Relaxed point defects in AlLiN4Be4 (P2/m)

Each is one defect in a periodic cell, named by the atoms that it adds and removes. Nearby atoms may have rearranged, and its site needn't be the most stable one. Unless it was free, the lattice is the bulk crystal's, which may come from another functional.

One N vacancy (Al12Be48Li12N47, charge +3), loosely relaxed in r2SCAN:
119
Lattice="9.9338 0 0.0008 4.9669 8.6492 0.0004 4.7761 0 9.7142" pbc="T T T"
N 4.158 1.433 1.21
N 9.174 1.387 1.2
N 4.167 4.328 1.214
N 9.132 4.318 1.217
N 9.124 7.212 1.21
N 14.138 7.257 1.202
N 6.536 2.88 1.366
N 11.51 2.853 1.367
N 6.542 5.792 1.366
N 11.5 5.765 1.367
N 11.505 8.647 1.368
Be 3.234 2.89 1.708
Be 8.182 2.917 1.708
Be 13.148 5.733 1.709
Be 8.199 5.759 1.708
Be 13.147 8.648 1.719
Be 5.807 1.439 1.817
Be 5.788 4.318 1.812
Be 10.754 4.33 1.811
Be 10.774 7.209 1.819
Be 8.57 8.648 1.783
Be 10.596 1.689 1.935
Be 5.628 6.956 1.935
Be 4.067 4.329 3.05
Be 8.962 1.418 3.097
Be 4.052 1.484 3.086
Be 9.033 4.319 3.052
Be 9.019 7.163 3.087
Be 13.929 7.229 3.1
Be 6.621 2.879 3.164
Be 11.63 2.926 3.198
Be 6.662 5.719 3.199
Be 11.586 5.764 3.165
Be 11.57 8.648 3.17
N 3.269 0 3.388
Be 11.594 -0.001 3.473
N 8.287 2.874 3.483
N 13.257 2.899 3.498
N 8.29 5.749 3.499
N 13.253 5.774 3.482
N 13.22 8.648 3.511
N 5.671 1.436 3.646
N 10.665 1.414 3.585
N 5.693 4.33 3.637
N 10.66 4.318 3.638
N 10.637 7.212 3.646
N 15.633 7.236 3.583
Al 9.758 -0.001 4.915
Li 7.332 1.447 4.882
Li 12.326 1.545 4.914
Al 4.885 2.888 4.877
Al 9.825 2.912 4.878
Li 7.356 4.3 4.872
Li 12.323 4.347 4.872
Al 14.792 5.734 4.878
Al 9.851 5.76 4.877
Li 7.359 7.102 4.914
Li 12.298 7.2 4.883
Al 9.904 8.648 4.903
N 4.064 1.439 6.062
N 9.022 1.439 6.067
N 9.028 4.318 6.073
N 13.994 4.328 6.074
N 9.031 7.207 6.064
N 13.99 7.206 6.066
N 6.429 2.878 6.235
N 11.399 2.885 6.208
N 6.431 5.761 6.208
N 11.395 5.767 6.236
N 11.394 8.648 6.245
N 16.351 8.647 6.167
Be 13.041 -0.001 6.506
Be 13.056 2.915 6.547
Be 8.088 5.734 6.548
Be 8.062 -0.001 6.58
Be 8.086 2.877 6.554
Be 13.052 5.772 6.556
Be 5.699 1.439 6.683
Be 10.659 1.447 6.653
Be 10.659 4.321 6.673
Be 15.626 4.325 6.673
Be 10.666 7.207 6.682
Be 15.626 7.2 6.654
Be 13.859 1.461 7.839
Be 8.891 7.187 7.84
Be 8.928 1.444 7.887
Be 8.922 4.314 7.887
Be 13.889 4.333 7.888
Be 13.895 7.203 7.887
Be 6.526 2.902 8
Be 11.493 2.878 8.001
Be 11.493 5.742 8.002
Be 16.459 5.768 8.002
Be 16.445 8.647 7.977
Be 11.48 8.648 8.051
N 13.109 0 8.285
N 8.183 2.88 8.342
N 13.148 2.887 8.33
N 8.181 5.76 8.33
N 13.15 5.767 8.342
N 8.18 -0.001 8.357
N 5.569 1.423 8.525
N 10.556 1.438 8.474
N 10.554 4.322 8.489
N 15.522 4.326 8.488
N 10.537 7.225 8.525
N 15.523 7.211 8.476
Al 19.451 8.646 9.547
Al 9.785 0 9.65
Li 7.343 1.557 9.62
Li 12.308 7.089 9.621
Li 12.194 1.466 9.707
Al 9.76 2.893 9.695
Al 14.703 2.891 9.66
Li 7.271 4.333 9.692
Li 12.238 4.313 9.693
Al 9.735 5.758 9.661
Al 14.727 5.75 9.695
Li 17.161 7.181 9.708

One N vacancy (Al12Be48Li12N47, charge +1), loosely relaxed in r2SCAN:
119
Lattice="9.9338 0 0.0008 4.9669 8.6492 0.0004 4.7761 0 9.7142" pbc="T T T"
Li 7.429 1.451 0.002
Li 12.396 7.196 0.002
N 4.141 1.429 1.225
N 9.146 1.407 1.211
N 4.163 4.328 1.217
N 9.13 4.32 1.216
N 9.109 7.219 1.226
N 14.113 7.238 1.211
N 11.503 2.849 1.367
N 6.529 2.883 1.369
N 6.535 5.797 1.369
N 11.497 5.763 1.369
N 11.49 8.648 1.374
Be 3.225 2.879 1.702
Be 8.191 2.893 1.703
Be 8.192 5.77 1.705
Be 13.157 5.756 1.703
Be 13.143 8.648 1.709
Be 5.789 1.439 1.821
Be 10.748 1.431 1.846
Be 5.791 4.332 1.814
Be 10.757 4.313 1.817
Be 5.779 7.214 1.847
Be 10.757 7.207 1.821
Be 8.257 8.648 1.767
Be 9.014 1.434 3.047
Be 4.058 4.324 3.041
Be 9.025 4.323 3.042
Be 13.979 7.214 3.047
Be 4.057 1.456 3.06
Be 9.025 7.191 3.061
Be 6.621 2.883 3.159
Be 11.593 2.878 3.164
Be 6.626 5.766 3.163
Be 11.589 5.764 3.159
Be 11.585 8.647 3.165
Be 6.635 8.647 3.258
N 8.278 0 3.491
N 8.285 2.877 3.479
N 13.247 2.886 3.49
N 8.281 5.761 3.49
N 13.253 5.77 3.48
N 8.279 8.648 3.483
N 5.681 1.44 3.643
N 10.662 1.419 3.617
N 5.687 4.331 3.635
N 10.654 4.317 3.635
N 10.647 7.207 3.644
N 15.627 7.229 3.616
Al 4.891 -0.001 4.873
Li 7.355 1.442 4.859
Li 12.321 1.467 4.879
Al 4.878 2.886 4.86
Al 9.835 2.891 4.858
Li 7.354 4.324 4.856
Li 12.323 4.322 4.855
Al 9.845 5.76 4.861
Al 14.803 5.755 4.859
Li 7.354 7.18 4.878
Li 12.321 7.205 4.859
Al 14.79 8.648 4.874
N 4.063 1.441 6.074
N 9.028 1.443 6.072
N 9.029 4.321 6.072
N 13.996 4.324 6.073
N 9.029 7.205 6.073
N 13.994 7.204 6.072
N 6.429 2.88 6.232
N 11.395 2.881 6.222
N 6.429 5.766 6.221
N 11.396 5.766 6.231
N 11.397 8.647 6.234
N 16.359 8.648 6.222
Be 13.048 0 6.544
Be 8.086 5.753 6.55
Be 8.08 0 6.56
Be 8.087 2.883 6.552
Be 13.053 2.895 6.551
Be 13.055 5.765 6.552
Be 5.696 1.437 6.673
Be 10.658 1.442 6.669
Be 10.658 4.322 6.672
Be 15.625 4.325 6.674
Be 10.663 7.208 6.673
Be 15.624 7.205 6.669
Be 8.923 1.442 7.897
Be 13.875 1.454 7.872
Be 8.921 4.324 7.899
Be 13.887 4.324 7.899
Be 8.908 7.193 7.87
Be 13.89 7.205 7.898
Be 6.521 2.892 8.01
Be 11.491 2.881 8.014
Be 11.488 5.753 8.01
Be 16.457 5.765 8.014
Be 11.484 8.647 8.038
Be 16.447 8.647 8.012
N 8.179 -0.001 8.349
N 8.18 2.882 8.341
N 13.148 2.883 8.341
N 8.18 5.765 8.34
N 13.146 5.766 8.342
N 18.101 8.648 8.326
N 5.576 1.433 8.51
N 10.548 1.442 8.495
N 10.552 4.324 8.497
N 15.518 4.324 8.497
N 10.543 7.215 8.509
N 15.515 7.206 8.496
Al 19.537 8.648 9.63
Al 9.736 -0.001 9.709
Li 7.298 1.503 9.675
Al 9.746 2.89 9.71
Al 14.716 2.872 9.713
Li 7.269 4.329 9.704
Li 12.237 4.319 9.704
Al 9.749 5.775 9.711
Al 14.712 5.758 9.71
Li 12.265 7.144 9.674

One N vacancy (Al12Be48Li12N47, charge -1), loosely relaxed in r2SCAN:
119
Lattice="9.9338 0 0.0008 4.9669 8.6492 0.0004 4.7761 0 9.7142" pbc="T T T"
Al 4.925 -0.001 0.034
Li 7.439 1.442 0.009
Al 9.941 2.828 0.018
Al 4.97 2.905 0.006
Al 9.937 5.745 0.009
Al 4.979 5.826 0.025
Li 12.407 7.206 0.008
N 4.126 1.423 1.243
N 9.11 1.427 1.219
N 4.162 4.332 1.218
N 9.129 4.316 1.216
N 9.096 7.226 1.244
N 14.075 7.226 1.219
N 6.536 5.879 1.347
N 6.514 -0.001 1.38
N 11.5 2.774 1.352
N 6.514 2.908 1.371
N 11.486 5.742 1.373
Be 10.912 1.13 1.623
Be 5.99 7.559 1.581
Be 3.214 2.851 1.703
Be 8.189 2.875 1.71
Be 8.18 5.801 1.705
Be 13.158 5.778 1.712
Be 13.162 8.647 1.693
Be 5.783 1.445 1.832
Be 10.756 4.272 1.827
Be 5.791 4.381 1.824
Be 10.751 7.203 1.832
Be 8.141 8.64 1.869
Be 9.084 1.433 3.011
Be 4.044 4.322 3.035
Be 9.009 4.328 3.036
Be 14.065 7.214 3.007
Be 4.062 1.442 3.08
Be 11.555 2.764 3.13
Be 6.582 5.897 3.125
Be 9.03 7.204 3.084
Be 6.621 2.902 3.154
Be 11.59 5.745 3.156
Be 11.607 8.648 3.158
Be 6.657 8.624 3.293
N 8.283 2.883 3.478
N 13.236 2.877 3.483
N 8.268 5.772 3.483
N 13.25 5.766 3.48
N 13.259 8.648 3.483
N 3.375 0 3.6
N 5.695 1.456 3.638
N 5.676 4.345 3.624
N 10.642 4.303 3.624
N 10.663 7.192 3.64
N 10.641 1.427 3.741
N 15.604 7.213 3.774
Li 7.378 1.447 4.827
Li 7.347 4.349 4.823
Li 12.316 4.3 4.826
Li 12.349 7.2 4.825
Al 4.887 -0.001 4.88
Li 12.314 1.454 4.897
Al 4.873 2.894 4.852
Al 9.834 2.866 4.854
Al 9.839 5.752 4.853
Al 14.801 5.778 4.859
Li 7.344 7.181 4.91
Al 14.794 8.646 4.874
N 9.01 1.439 6.103
N 4.051 1.453 6.071
N 9.024 4.32 6.071
N 13.991 4.324 6.074
N 9.018 7.192 6.069
N 13.974 7.207 6.109
N 6.433 2.902 6.2
N 11.391 2.877 6.244
N 11.4 5.741 6.199
N 6.424 5.766 6.249
N 11.387 8.648 6.212
N 16.354 8.647 6.272
Be 8.084 2.888 6.545
Be 13.05 5.762 6.546
Be 13.047 2.896 6.553
Be 8.081 5.748 6.557
Be 13.035 8.648 6.561
Be 18.013 8.648 6.555
Be 10.647 1.438 6.685
Be 5.692 1.46 6.659
Be 10.652 4.312 6.664
Be 15.62 4.331 6.666
Be 10.659 7.186 6.658
Be 15.613 7.207 6.685
Be 8.912 1.443 7.899
Be 13.881 1.467 7.859
Be 8.921 4.327 7.913
Be 13.885 4.319 7.91
Be 8.915 7.178 7.858
Be 13.88 7.205 7.897
Be 6.503 2.898 7.996
Be 11.481 2.883 8.021
Be 11.468 5.745 7.992
Be 16.448 5.761 8.022
Be 11.459 8.647 8.035
Be 16.443 8.646 8.031
N 8.162 0 8.35
N 8.168 2.888 8.342
N 13.134 2.886 8.344
N 8.168 5.761 8.345
N 13.136 5.759 8.342
N 18.118 8.648 8.325
N 5.566 1.487 8.403
N 10.532 7.158 8.398
N 10.536 1.444 8.518
N 10.546 4.323 8.497
N 15.512 4.323 8.501
N 15.503 7.203 8.52
Al 4.725 -0.001 9.599
Li 7.276 1.454 9.622
Li 12.256 7.183 9.604
Li 7.271 4.324 9.707
Li 12.238 4.327 9.705

One N vacancy (Al12Be48Li12N47, charge -3), loosely relaxed in r2SCAN:
119
Lattice="9.9338 0 0.0008 4.9669 8.6492 0.0004 4.7761 0 9.7142" pbc="T T T"
Li 7.452 1.41 0.016
Al 4.978 2.861 0.009
Al 9.961 2.868 0.035
Li 7.456 4.293 0
Li 12.428 4.344 0.025
Al 5.012 5.775 0.021
Al 9.984 5.777 0.01
Li 12.412 7.233 0.035
Al 5.149 8.647 0.078
Al 9.782 8.625 0.117
N 4.15 1.483 1.186
N 9.142 1.452 1.245
N 4.168 4.319 1.222
N 9.14 4.302 1.22
N 9.184 7.101 1.153
N 14.155 7.217 1.236
Be 2.064 0.045 1.338
N 6.535 5.646 1.346
N 6.543 2.847 1.375
N 11.498 2.963 1.379
N 11.54 5.774 1.386
N 11.497 8.637 1.395
Be 8.225 0.005 1.703
Be 3.215 2.865 1.701
Be 8.202 2.869 1.71
Be 8.205 5.716 1.658
Be 13.194 5.768 1.717
Be 5.776 1.42 1.839
Be 5.788 4.27 1.813
Be 10.77 4.362 1.838
Be 6.007 7.17 1.839
Be 10.839 1.482 1.884
Be 10.702 7.191 1.898
Be 8.409 7.448 2.683
Be 3.933 1.338 2.969
Be 4.061 4.307 3.042
Be 9.012 4.341 3.034
Be 14.061 7.208 3.029
Be 9.051 1.459 3.058
Be 1.765 0.042 3.186
Be 6.624 2.854 3.161
Be 11.587 2.911 3.184
Be 6.617 5.726 3.163
Be 11.634 5.803 3.173
Be 11.622 8.621 3.166
N 8.254 5.793 3.444
N 8.326 0.006 3.491
N 8.274 2.901 3.491
N 13.242 2.88 3.485
N 13.284 5.754 3.488
N 5.696 1.434 3.636
N 5.683 4.291 3.641
N 10.643 4.36 3.642
N 3.332 0.033 3.74
N 10.619 1.522 3.731
N 10.773 7.208 3.674
N 15.605 7.16 3.72
Al 9.812 5.87 4.735
Al 4.854 2.834 4.828
Al 9.846 8.6 4.805
Al 9.877 0.006 4.852
Li 7.36 1.421 4.867
Li 12.34 1.438 4.877
Al 9.834 2.904 4.87
Li 7.355 4.308 4.856
Li 12.322 4.344 4.871
Al 14.81 5.764 4.86
Li 7.376 7.228 4.862
Li 12.361 7.214 4.867
N 9.032 1.444 6.095
N 4.068 1.459 6.103
N 9.032 4.318 6.07
N 14.009 4.321 6.076
N 9.037 7.187 6.08
N 14.008 7.202 6.091
N 6.445 2.885 6.213
N 11.412 2.893 6.241
N 6.453 5.755 6.232
N 11.427 5.754 6.215
N 11.407 8.646 6.234
N 11.397 0.002 6.251
Be 8.125 5.764 6.548
Be 13.07 0.005 6.554
Be 8.096 2.878 6.56
Be 13.077 2.879 6.569
Be 10.66 4.339 6.642
Be 13.071 5.764 6.562
Be 13.06 8.645 6.57
Be 5.693 1.434 6.679
Be 10.67 1.444 6.684
Be 15.632 4.322 6.652
Be 10.668 7.191 6.67
Be 15.644 7.204 6.681
Be 8.944 1.434 7.899
Be 13.901 1.437 7.918
Be 8.934 4.323 7.908
Be 13.904 4.321 7.914
Be 8.937 7.207 7.915
Be 13.916 7.199 7.897
Be 6.511 2.899 7.99
Be 11.493 2.887 8.016
Be 11.491 5.746 7.986
Be 16.478 5.765 8.01
Be 11.512 8.631 8.104
Be 16.442 8.645 8.052
N 8.18 2.886 8.332
N 13.158 5.752 8.326
N 13.183 8.642 8.323
N 18.123 8.647 8.344
N 5.59 1.494 8.448
N 13.153 2.888 8.359
N 8.191 5.757 8.352
N 10.557 7.145 8.428
N 10.561 1.455 8.494
N 10.557 4.312 8.493
N 15.532 4.329 8.497
N 15.539 7.187 8.484
Li 7.257 1.589 9.645
Li 12.26 7.079 9.68

One N vacancy (Al12Be48Li12N47, charge -2, atomic moments summing to 0.6 μB), loosely relaxed in r2SCAN:
119
Lattice="9.9338 0 0.0008 4.9669 8.6492 0.0004 4.7761 0 9.7142" pbc="T T T"
Li 2.434 1.342 0.036
Li 7.423 1.445 0.014
Al 9.929 2.831 0.027
Al 4.961 2.912 0.017
Li 7.444 4.339 0
Al 9.953 5.743 0.022
Al 9.903 8.64 0.032
Al 5.009 5.902 0.097
N 4.144 1.429 1.244
N 9.043 1.467 1.223
N 4.156 4.327 1.221
N 9.119 4.312 1.217
N 9.186 7.179 1.227
N 13.941 7.194 1.18
N 6.545 5.87 1.329
N 6.498 0.006 1.381
N 11.478 2.798 1.372
N 6.504 2.914 1.373
N 11.484 5.713 1.377
Be 6.357 7.938 1.415
Be 3.204 2.845 1.702
Be 8.163 2.889 1.699
Be 8.183 5.809 1.692
Be 13.134 5.778 1.691
Be 13.124 8.621 1.692
Be 10.74 1.247 1.803
Be 5.775 1.451 1.832
Be 10.743 4.275 1.831
Be 5.791 4.386 1.831
Be 10.776 7.183 1.822
Be 8.205 8.589 1.812
Be 14.119 7.217 2.933
Be 9.007 1.441 3.025
Be 4.04 4.319 3.029
Be 8.997 4.334 3.032
Be 4.057 1.433 3.074
Be 11.557 2.803 3.144
Be 6.579 5.997 3.053
Be 9.05 7.196 3.078
Be 6.603 2.911 3.16
Be 11.6 5.74 3.157
Be 6.673 8.571 3.237
Be 11.596 8.646 3.159
N 8.262 2.896 3.488
N 13.227 2.87 3.489
N 8.267 5.781 3.474
N 13.256 5.761 3.479
N 13.25 8.645 3.479
N 5.694 1.457 3.643
N 5.662 4.333 3.629
N 10.636 4.306 3.634
N 10.675 7.186 3.642
N 8.36 8.646 3.599
N 10.625 1.437 3.685
N 15.606 7.213 3.799
Li 7.357 1.448 4.85
Al 9.822 2.866 4.848
Li 12.321 4.303 4.838
Li 7.335 4.38 4.802
Al 14.809 5.774 4.834
Li 12.372 7.195 4.8
Al 14.789 8.632 4.849
Li 12.315 1.428 4.874
Al 4.87 2.89 4.855
Al 9.845 5.756 4.855
Li 7.352 7.176 4.902
Al 9.854 8.644 4.883
N 4.055 1.446 6.08
N 9.013 1.438 6.089
N 9.026 4.316 6.064
N 13.992 4.313 6.076
N 9.021 7.188 6.069
N 13.974 7.2 6.103
N 6.431 2.889 6.215
N 11.391 2.866 6.232
N 11.401 5.732 6.195
N 6.426 5.754 6.246
N 11.383 8.645 6.214
N 16.359 8.645 6.262
Be 13.052 5.757 6.545
Be 8.083 2.895 6.554
Be 13.048 2.881 6.557
Be 8.084 5.742 6.563
Be 13.029 8.641 6.566
Be 18.019 8.644 6.56
Be 5.694 1.446 6.681
Be 10.642 1.431 6.677
Be 10.651 4.303 6.665
Be 15.621 4.32 6.67
Be 10.664 7.182 6.664
Be 15.618 7.2 6.67
Be 8.905 1.439 7.912
Be 13.886 1.451 7.88
Be 8.93 4.337 7.931
Be 13.885 4.312 7.91
Be 8.924 7.174 7.872
Be 13.892 7.198 7.883
Be 6.513 2.88 8.025
Be 11.476 2.877 8.021
Be 11.46 5.732 7.997
Be 16.45 5.755 8.01
Be 16.445 8.642 8.023
Be 11.449 8.625 8.091
N 8.175 2.888 8.347
N 13.132 2.878 8.343
N 8.164 5.758 8.331
N 13.142 5.751 8.333
N 13.141 8.639 8.337
N 18.116 8.643 8.33
N 5.567 1.475 8.441
N 10.537 7.141 8.393
N 10.536 1.438 8.512
N 10.553 4.308 8.488
N 15.51 4.317 8.507
N 15.511 7.196 8.503
Li 12.336 7.147 9.579
Li 7.276 4.328 9.71
Li 17.172 7.185 9.696
Al 19.588 8.637 9.7

One N vacancy (Al12Be48Li12N47, atomic moments summing to 0.5 μB), loosely relaxed in r2SCAN:
119
Lattice="9.9338 0 0.0008 4.9669 8.6492 0.0004 4.7761 0 9.7142" pbc="T T T"
Al 4.937 -0.001 0.018
Li 7.438 1.445 0.004
Al 4.968 2.895 0
Al 9.943 2.852 0.004
Al 4.976 5.795 0.005
Al 9.934 5.752 0.001
Li 12.406 7.202 0.004
N 4.133 1.425 1.238
N 9.121 1.425 1.219
N 4.161 4.328 1.217
N 9.129 4.318 1.217
N 9.102 7.222 1.24
N 14.091 7.225 1.219
N 11.499 2.818 1.362
N 6.519 2.893 1.37
N 6.533 5.828 1.363
N 11.491 5.754 1.371
N 11.487 8.648 1.378
Be 8.184 0 1.699
Be 3.219 2.862 1.704
Be 8.188 2.887 1.704
Be 8.186 5.787 1.707
Be 13.156 5.762 1.704
Be 10.811 1.306 1.79
Be 5.786 1.441 1.827
Be 5.789 4.35 1.818
Be 10.755 4.297 1.82
Be 10.754 7.205 1.827
Be 5.849 7.339 1.794
Be 8.197 8.644 1.832
Be 9.036 1.436 3.027
Be 4.052 4.323 3.037
Be 9.018 4.324 3.037
Be 14.004 7.21 3.027
Be 4.066 1.451 3.075
Be 9.034 7.195 3.078
Be 11.58 2.839 3.15
Be 6.622 2.89 3.157
Be 6.612 5.805 3.151
Be 11.59 5.755 3.158
Be 11.594 8.647 3.164
Be 6.682 8.643 3.274
N 8.285 2.88 3.482
N 13.245 2.883 3.49
N 8.278 5.764 3.491
N 13.252 5.768 3.482
N 13.249 8.648 3.488
N 5.692 1.451 3.643
N 5.684 4.338 3.631
N 10.651 4.309 3.631
N 10.66 7.196 3.644
N 8.333 8.648 3.566
N 10.658 1.419 3.651
N 15.625 7.226 3.655
Li 7.363 1.445 4.848
Li 7.355 4.331 4.844
Li 12.322 4.314 4.844
Li 12.33 7.202 4.848
Al 4.889 -0.001 4.882
Li 12.325 1.464 4.888
Al 4.877 2.891 4.862
Al 9.835 2.879 4.853
Al 9.844 5.755 4.861
Al 14.802 5.767 4.854
Li 7.358 7.18 4.89
Al 14.794 8.648 4.861
N 4.058 1.449 6.073
N 9.022 1.439 6.079
N 9.028 4.32 6.071
N 13.995 4.326 6.071
N 9.026 7.197 6.073
N 13.989 7.207 6.081
N 6.433 2.894 6.21
N 11.395 2.876 6.226
N 6.427 5.77 6.226
N 11.399 5.752 6.211
N 11.39 8.648 6.223
N 16.358 8.648 6.237
Be 8.088 2.885 6.548
Be 13.054 5.764 6.548
Be 18.017 8.648 6.549
Be 8.073 0 6.557
Be 13.053 2.895 6.551
Be 8.086 5.754 6.551
Be 10.652 1.439 6.674
Be 5.694 1.453 6.669
Be 10.657 4.315 6.666
Be 15.624 4.331 6.667
Be 10.661 7.195 6.67
Be 15.619 7.208 6.674
Be 8.917 1.442 7.9
Be 13.881 1.461 7.868
Be 8.92 4.325 7.904
Be 13.887 4.323 7.903
Be 8.914 7.187 7.868
Be 13.884 7.206 7.9
Be 6.512 2.897 8
Be 11.485 2.881 8.017
Be 11.48 5.749 8
Be 16.451 5.765 8.017
Be 11.468 8.648 8.042
Be 16.446 8.647 8.022
N 8.169 0 8.349
N 13.145 0 8.328
N 8.175 2.884 8.342
N 13.139 2.886 8.341
N 8.173 5.762 8.341
N 13.142 5.765 8.342
N 5.571 1.472 8.443
N 10.538 7.177 8.445
N 10.542 1.441 8.506
N 10.548 4.321 8.495
N 15.515 4.328 8.495
N 15.509 7.207 8.507
Al 14.639 0.001 9.635
Li 7.268 1.473 9.665
Li 7.268 4.325 9.703
Li 12.237 4.323 9.703
Li 12.239 7.174 9.663

One N vacancy (Al12Be48Li12N47, charge +2, atomic moments summing to 0.4 μB), loosely relaxed in r2SCAN:
119
Lattice="9.9338 0 0.0008 4.9669 8.6492 0.0004 4.7761 0 9.7142" pbc="T T T"
N 4.149 1.431 1.22
N 9.156 1.4 1.206
N 4.164 4.326 1.215
N 9.13 4.32 1.215
N 9.116 7.216 1.22
N 14.123 7.246 1.206
N 6.531 2.882 1.368
N 11.505 2.853 1.366
N 6.538 5.793 1.367
N 11.499 5.764 1.369
N 11.497 8.648 1.372
Be 3.229 2.885 1.706
Be 8.187 2.904 1.704
Be 13.153 5.745 1.705
Be 8.196 5.764 1.707
Be 13.144 8.648 1.713
Be 5.798 1.439 1.82
Be 5.789 4.325 1.813
Be 10.755 4.321 1.814
Be 10.766 7.208 1.821
Be 8.418 8.648 1.771
Be 10.675 1.556 1.883
Be 5.707 7.09 1.884
Be 4.062 4.327 3.045
Be 9.028 4.321 3.046
Be 8.989 1.428 3.068
Be 4.058 1.472 3.074
Be 9.025 7.175 3.075
Be 13.955 7.22 3.069
Be 6.621 2.881 3.162
Be 11.609 2.903 3.18
Be 6.642 5.742 3.179
Be 11.588 5.764 3.163
Be 11.579 8.648 3.169
Be 6.634 8.648 3.352
N 8.264 8.648 3.441
N 8.268 -0.001 3.497
N 8.286 2.876 3.481
N 13.251 2.893 3.494
N 8.284 5.755 3.494
N 13.253 5.772 3.481
N 5.677 1.439 3.644
N 10.667 1.413 3.596
N 5.689 4.33 3.637
N 10.656 4.318 3.637
N 10.644 7.209 3.645
N 15.633 7.235 3.595
Li 7.344 1.444 4.87
Li 12.322 1.503 4.897
Al 4.883 2.886 4.869
Al 9.829 2.903 4.867
Li 7.355 4.312 4.864
Li 12.322 4.334 4.864
Al 14.796 5.744 4.867
Al 9.849 5.761 4.87
Li 7.356 7.144 4.896
Li 12.311 7.203 4.87
Al 9.88 8.648 4.888
Al 14.76 8.648 4.893
N 4.062 1.441 6.07
N 9.026 1.441 6.067
N 9.028 4.319 6.073
N 13.995 4.327 6.073
N 9.029 7.205 6.07
N 13.993 7.205 6.068
N 6.429 2.879 6.234
N 11.396 2.883 6.215
N 6.428 5.763 6.214
N 11.395 5.767 6.234
N 11.397 8.648 6.239
N 16.356 8.648 6.199
Be 13.046 -0.001 6.526
Be 13.053 2.905 6.549
Be 8.086 5.743 6.549
Be 8.073 0 6.569
Be 8.086 2.879 6.554
Be 13.052 5.769 6.555
Be 5.697 1.438 6.678
Be 10.658 1.444 6.662
Be 10.658 4.322 6.673
Be 15.625 4.324 6.674
Be 10.664 7.209 6.679
Be 15.625 7.203 6.663
Be 8.925 1.442 7.893
Be 13.867 1.457 7.858
Be 8.92 4.318 7.893
Be 13.887 4.329 7.894
Be 8.9 7.19 7.857
Be 13.892 7.205 7.893
Be 6.523 2.896 8.006
Be 11.491 2.88 8.008
Be 11.49 5.749 8.007
Be 16.458 5.766 8.009
Be 11.482 8.647 8.044
Be 16.446 8.647 7.996
N 13.121 -0.001 8.308
N 8.181 2.88 8.344
N 13.147 2.886 8.336
N 8.18 5.762 8.335
N 13.148 5.768 8.344
N 8.18 0 8.353
N 5.572 1.429 8.517
N 10.551 1.441 8.487
N 10.552 4.324 8.493
N 15.519 4.324 8.494
N 10.539 7.219 8.518
N 15.518 7.207 8.487
Li 7.318 1.526 9.649
Li 12.284 7.12 9.649
Al 19.495 8.648 9.588
Li 12.2 1.459 9.713
Al 9.753 2.891 9.703
Al 14.707 2.882 9.687
Li 7.269 4.33 9.698
Li 12.236 4.317 9.699
Al 9.739 5.764 9.687
Al 14.72 5.755 9.704
Li 17.167 7.188 9.713
Al 14.731 8.648 9.681
